Relaxed structures: Pmn21 Te2SO7(010) on F-43m GaN(100)

1 cell of Te2SO7(010) on 4 of GaN(100), with [001] along [001]; the film is strained by +1.9% and −2.2% in the plane and +0.1% along its normal. The learned potential PET-MAD placed the film on the substrate, for up to three pairs of terminations. DFT then relaxed up to 6 Å on each side of the interface, with the rest of the substrate held and the rest of the film rigid, and the same atoms of each slab alone.

The interface (36 Ga, 36 N, 42 O, 6 S and 12 Te atoms), relaxed in r2SCAN+rVV10:
132
Lattice="3.1795 3.1795 0 -6.359 6.359 0 0 0 57.6" pbc="T T F"
Ga -1.588 4.769 6.722
Ga -4.768 7.948 6.722
N -0.079 1.592 7.284
N -3.258 4.771 7.284
N 0.078 4.771 7.29
N -3.102 7.95 7.29
Ga -0.001 0.003 8.417
Ga -3.18 3.183 8.417
Ga 0.001 3.18 8.417
Ga -3.178 6.359 8.417
N -1.589 3.177 9.545
N 1.59 3.185 9.546
N -4.769 6.356 9.545
N -1.59 6.364 9.546
Ga -1.589 1.591 10.667
Ga 1.59 1.591 10.666
Ga -4.769 4.77 10.667
Ga -1.589 4.771 10.666
N 0 1.59 11.786
N -3.179 4.769 11.786
N 0 4.769 11.786
N -3.179 7.949 11.786
Ga 0 0 12.91
Ga -3.18 3.179 12.91
Ga 0 3.179 12.91
Ga -3.179 6.359 12.91
N -1.59 3.179 14.034
N 1.59 3.18 14.034
N -4.769 6.359 14.034
N -1.59 6.359 14.034
Ga -1.59 1.59 15.158
Ga 1.59 1.59 15.158
Ga -4.769 4.769 15.158
Ga -1.59 4.769 15.158
N 0 1.59 16.282
N -3.179 4.769 16.282
N 0 4.769 16.282
N -3.179 7.949 16.282
Ga 0 0 17.406
Ga -3.179 3.179 17.406
Ga 0 3.179 17.406
Ga -3.179 6.359 17.406
N -1.59 3.179 18.53
N 1.59 3.18 18.53
N -4.769 6.359 18.53
N -1.59 6.359 18.53
Ga -1.59 1.59 19.654
Ga 1.59 1.59 19.654
Ga -4.769 4.769 19.654
Ga -1.59 4.769 19.654
N -0.001 1.591 20.772
N -3.179 4.77 20.771
N 0 4.766 20.772
N -3.181 7.948 20.77
Ga -0.001 3.178 21.895
Ga 3.177 3.179 21.892
Ga -3.182 6.36 21.894
Ga -0.004 6.359 21.89
N -1.597 3.179 23.011
N 1.59 3.175 23.015
N -4.779 6.358 23.002
N -1.586 6.362 23.003
Ga -4.769 4.776 24.149
Ga -1.617 4.778 24.137
Ga 1.585 4.767 24.136
Ga -4.748 7.932 24.148
N -0.003 1.505 25.275
N -3.189 4.717 25.26
N -0.01 4.855 25.272
N -3.18 7.993 25.257
Ga -0.01 3.181 25.848
Ga -3.122 6.356 25.982
O -2.489 6.411 27.917
S -2.978 5.91 29.188
O -2.708 4.451 29.328
O -4.439 6.175 29.328
O -2.279 6.608 30.305
Te -3.118 3.273 31.204
Te -5.619 5.777 31.211
O -1.442 4.009 31.76
O -4.882 7.452 31.765
O -4.028 4.866 31.852
O 0.719 3.257 33.094
O -0.069 5.819 33.112
O -3.076 8.829 33.116
Te 1.647 1.672 33.702
Te -0.871 4.183 33.694
O -2.688 6.202 34.664
O -0.683 1.87 34.829
O 2.036 2.825 35.61
O 0.278 4.551 35.617
S 1.736 4.279 35.83
S -3.037 5.861 36.039
O -4.494 6.135 36.244
O -2.736 4.407 36.251
O -2.278 6.639 37.038
O -1.093 1.436 37.199
Te -3.105 3.256 38.139
Te -5.657 5.773 38.176
O -1.452 4.022 38.707
O -4.817 7.382 38.745
O -4.058 4.82 38.758
O 0.712 3.227 40.041
O -0.042 5.788 40.055
O -3.048 8.794 40.094
Te -0.885 4.183 40.627
Te 1.661 1.664 40.663
O -2.694 6.196 41.608
O -0.683 1.87 41.768
O 2.036 2.825 42.548
O 0.278 4.551 42.555
S 1.736 4.279 42.768
S -3.037 5.861 42.978
O -2.736 4.407 43.19
O -4.494 6.135 43.183
O -2.278 6.639 43.977
O -1.093 1.436 44.137
Te -3.118 3.257 45.105
Te -5.644 5.784 45.113
O -1.477 4.026 45.691
O -4.036 4.864 45.706
O -4.871 7.424 45.695
O 0.742 3.281 46.947
O -0.136 5.85 47.04
O -3.049 8.768 47.047
Te 1.626 1.703 47.636
Te -0.839 4.168 47.63
O -0.678 1.858 48.53
O 2.044 2.859 49.43
O 0.32 4.592 49.426
S 1.79 4.332 49.656
O -0.98 1.56 50.948

The strained slab of Pmn21 Te2SO7(010) alone (42 O, 6 S and 12 Te atoms), relaxed in r2SCAN+rVV10:
60
Lattice="3.1795 3.1795 0 -6.359 6.359 0 0 0 38.4" pbc="T T F"
O -2.561 6.356 7.678
S -2.981 5.935 8.962
O -2.728 4.464 9.19
O -4.452 6.188 9.192
O -2.273 6.641 10.101
Te -3.153 3.305 10.982
Te -5.607 5.763 10.989
O -1.473 4.007 11.564
O -4.901 7.439 11.572
O -4.044 4.867 11.676
O 0.714 3.267 12.886
O -0.103 5.831 12.906
O -3.079 8.809 12.912
Te 1.644 1.681 13.496
Te -0.878 4.196 13.486
O -2.697 6.209 14.464
O -0.692 1.878 14.629
O 2.027 2.833 15.409
O 0.269 4.558 15.416
S 1.727 4.286 15.629
S -3.046 5.868 15.839
O -4.503 6.143 16.043
O -2.745 4.414 16.051
O -2.286 6.646 16.837
O -1.102 1.443 16.998
Te -3.114 3.263 17.938
Te -5.666 5.78 17.975
O -1.46 4.029 18.507
O -4.826 7.39 18.544
O -4.067 4.827 18.558
O 0.703 3.234 19.841
O -0.051 5.795 19.854
O -3.057 8.801 19.894
Te -0.894 4.19 20.427
Te 1.653 1.672 20.463
O -2.703 6.203 21.408
O -0.692 1.878 21.567
O 2.027 2.833 22.348
O 0.269 4.558 22.355
S 1.727 4.286 22.568
S -3.046 5.868 22.777
O -2.745 4.414 22.989
O -4.503 6.143 22.982
O -2.286 6.646 23.776
O -1.102 1.443 23.937
Te -3.126 3.264 24.904
Te -5.653 5.791 24.913
O -1.485 4.033 25.491
O -4.045 4.871 25.505
O -4.88 7.431 25.494
O 0.733 3.288 26.747
O -0.145 5.857 26.839
O -3.058 8.775 26.846
Te 1.617 1.71 27.436
Te -0.848 4.175 27.43
O -0.687 1.865 28.329
O 2.035 2.867 29.229
O 0.311 4.6 29.225
S 1.782 4.34 29.455
O -0.989 1.567 30.747

The interface (36 Ga, 36 N, 42 O, 6 S and 12 Te atoms), relaxed in r2SCAN+rVV10:
132
Lattice="3.1795 3.1795 0 -6.359 6.359 0 0 0 57.6" pbc="T T F"
N -0.064 1.591 7.031
N -3.243 4.771 7.031
Ga 0.005 0.264 8.242
Ga 0.005 2.916 8.248
Ga -3.174 3.443 8.242
Ga -3.174 6.096 8.248
N -1.59 3.184 9.35
N -4.769 6.364 9.35
N 1.591 3.177 9.351
N -1.588 6.356 9.351
Ga -1.572 4.77 10.488
Ga 1.573 4.77 10.483
Ga -4.752 7.95 10.488
Ga -1.607 7.949 10.483
N 0 1.59 11.59
N -3.18 4.77 11.59
N 0.001 4.77 11.604
N -3.179 7.949 11.604
Ga 0 0 12.724
Ga -3.18 3.179 12.724
Ga 0 3.179 12.724
Ga -3.179 6.359 12.724
N -1.59 3.179 13.848
N 1.59 3.18 13.848
N -4.769 6.359 13.848
N -1.59 6.359 13.848
Ga -1.59 1.59 14.973
Ga 1.59 1.59 14.973
Ga -4.769 4.769 14.973
Ga -1.59 4.769 14.973
N 0 1.59 16.097
N -3.179 4.769 16.097
N 0 4.769 16.097
N -3.179 7.949 16.097
Ga 0 0 17.221
Ga -3.179 3.179 17.221
Ga 0 3.179 17.221
Ga -3.179 6.359 17.221
N -1.59 3.179 18.345
N 1.59 3.18 18.345
N -4.769 6.359 18.345
N -1.59 6.359 18.345
Ga -1.59 1.59 19.469
Ga 1.59 1.59 19.469
Ga -4.769 4.769 19.469
Ga -1.59 4.769 19.469
N 0 1.59 20.593
N -3.179 4.769 20.593
N 0 4.769 20.593
N -3.179 7.949 20.593
Ga -3.18 3.181 21.715
Ga -0.01 3.18 21.713
Ga -6.344 6.359 21.713
Ga -3.178 6.359 21.715
N -1.601 3.185 22.841
N 1.594 3.178 22.811
N -4.756 6.351 22.843
N -1.589 6.367 22.844
Ga 1.61 1.609 23.94
Ga 1.585 4.746 23.938
Ga -4.759 4.76 23.984
Ga -1.601 4.788 23.965
N 0.011 1.589 25.028
N -0.002 4.738 25.071
N -3.171 4.783 25.13
N -3.183 7.978 25.101
Ga -2.912 3.141 26.178
Ga -0.218 3.141 26.19
Ga -6.144 6.412 26.206
Ga -3.431 6.4 26.239
O -1.561 6.427 27.157
N -1.548 2.842 27.384
N -4.824 6.583 27.437
S -1.393 6.577 28.644
O -3.538 4.388 28.924
O -0.965 5.277 29.17
O -2.665 7.056 29.196
Te -4.228 6.299 30.54
Te -1.696 3.804 30.626
O -3.735 7.999 31.222
O -0.027 4.412 31.282
O -2.712 5.32 31.298
O -1.893 3.14 32.54
O -4.912 6.063 32.453
O 2.148 3.808 32.602
Te -3.348 8.528 33.123
Te 0.539 4.699 33.187
O -1.276 6.714 34.129
O 0.751 2.361 34.292
O -1.473 1.901 35.072
O -6.107 6.502 35.079
S -0.02 1.601 35.292
S -1.618 6.366 35.502
O -1.343 4.909 35.707
O -3.072 6.667 35.714
O -0.84 7.126 36.501
O 0.317 1.951 36.661
Te -1.705 3.746 37.639
Te -4.222 6.298 37.601
O -0.096 4.586 38.208
O -2.659 5.346 38.221
O -3.457 7.952 38.17
O 2.107 3.756 39.504
O -4.87 6.182 39.518
O -1.864 3.175 39.557
Te 0.545 4.706 40.126
Te -3.295 8.518 40.09
O -1.282 6.709 41.071
O 0.751 2.361 41.23
O -1.473 1.901 42.011
O -6.107 6.502 42.018
S -0.02 1.601 42.231
S -1.618 6.366 42.441
O -1.343 4.909 42.645
O -3.072 6.667 42.653
O -0.84 7.126 43.439
O 0.317 1.951 43.6
Te -1.695 3.759 44.576
Te -4.221 6.286 44.567
O -0.055 4.533 45.157
O -2.614 5.368 45.168
O -3.452 7.927 45.154
O 2.161 3.786 46.41
O -1.89 3.175 46.509
O -4.808 6.088 46.502
Te 0.584 4.67 47.099
Te -3.31 8.564 47.093
O 0.739 2.366 47.992
O -1.44 1.909 48.893
O -6.066 6.544 48.888
S 0.033 1.655 49.118
O 0.441 2.064 50.411
